Cubic CsYRuH6 from first principles

CsYRuH6 was modelled from KYRuH6 (F-43m; itself a constructed crystal) by replacing K by Cs.

Method
The geometry is from r2SCAN (our DFT code, 500 eV cutoff) under symmetry constraints. Values from the hybrid HSE06 (our DFT code) and PBEsol (VASP) follow a separate relaxation.

Computing times, on virtual CPUs of a shared AMD EPYC server
Method | k-points | One run
r2SCAN (our DFT code) | 7×7×7 | 26 s on 1 CPU
PBEsol (VASP) | 7×7×7 | not given
revTPSS (VASP) | 7×7×7 | not given
HSE06 (our DFT code) | 3×3×3 | 30 s on 1 CPU
PBE0 (VASP) | 3×3×3 | not given
RPA@r2SCAN (VASP) | n/a | not given
One run is the wall time to compute the 9-atom cell from scratch, at fixed geometry with those k-points, plus any analysis of its bands, orbitals and charges, which differs between methods. Semilocal runs correct the energies, forces and stresses of HSE06 (our DFT code) and PBE0 (VASP) for a coarse k-mesh, and a single run's time leaves them out. The RPA's time for a cell covers about twenty starts of its program, on the primitive cell and several k-meshes, which count as one run.

A machine-learned potential finds that this structure, once disturbed, distorts and gains at least 206 meV per atom. The HSE06 k-mesh is coarse, which can put its gap about 0.05 eV off.

Structure
data_CsYRuH6
_symmetry_space_group_name_H-M 'F-43m'
_symmetry_Int_Tables_number 216
_cell_length_a 7.733
_cell_length_b 7.733
_cell_length_c 7.733
_cell_angle_alpha 90
_cell_angle_beta 90
_cell_angle_gamma 90
loop_
_atom_site_label
_atom_site_fract_x
_atom_site_fract_y
_atom_site_fract_z
H1 0.0274 0.25 0.25
Cs1 0 0 0
Y1 0 0 0.5
Ru1 0.25 0.25 0.25

Properties
Band gap (eV): r2SCAN gives 2.14, HSE06 gives 3.02, PBEsol gives 1.75
Formation energy (eV/atom): r2SCAN gives −0.255, HSE06 gives −0.278, PBEsol gives −0.230
Volume per atom (Å³): r2SCAN gives 12.85, HSE06 gives 12.68, PBEsol gives 12.40
Harmonic-mean hole mass (m_e): HSE06 gives 3.27, PBEsol gives 3.18
Mean electronic permittivity: r2SCAN gives 5.15, PBEsol gives 5.90

In r2SCAN the valence edge is mainly Ru d; the conduction edge is mainly Y d and Ru d. N12 in the program VASP disagrees on the formation energy, giving −0.023 eV/atom.

Stability
At 0 K, r2SCAN finds it unstable, with imaginary vibration at the zone centre (down to 168i cm⁻¹). The RPA's numerical error is about 5 meV per atom in a crystal with a clear gap and 15 in one without, or at times three times that, so it doesn't resolve smaller differences. In RPA@r2SCAN (VASP), at the r2SCAN geometry, this crystal's formation energy from the elements is −0.186 eV/atom.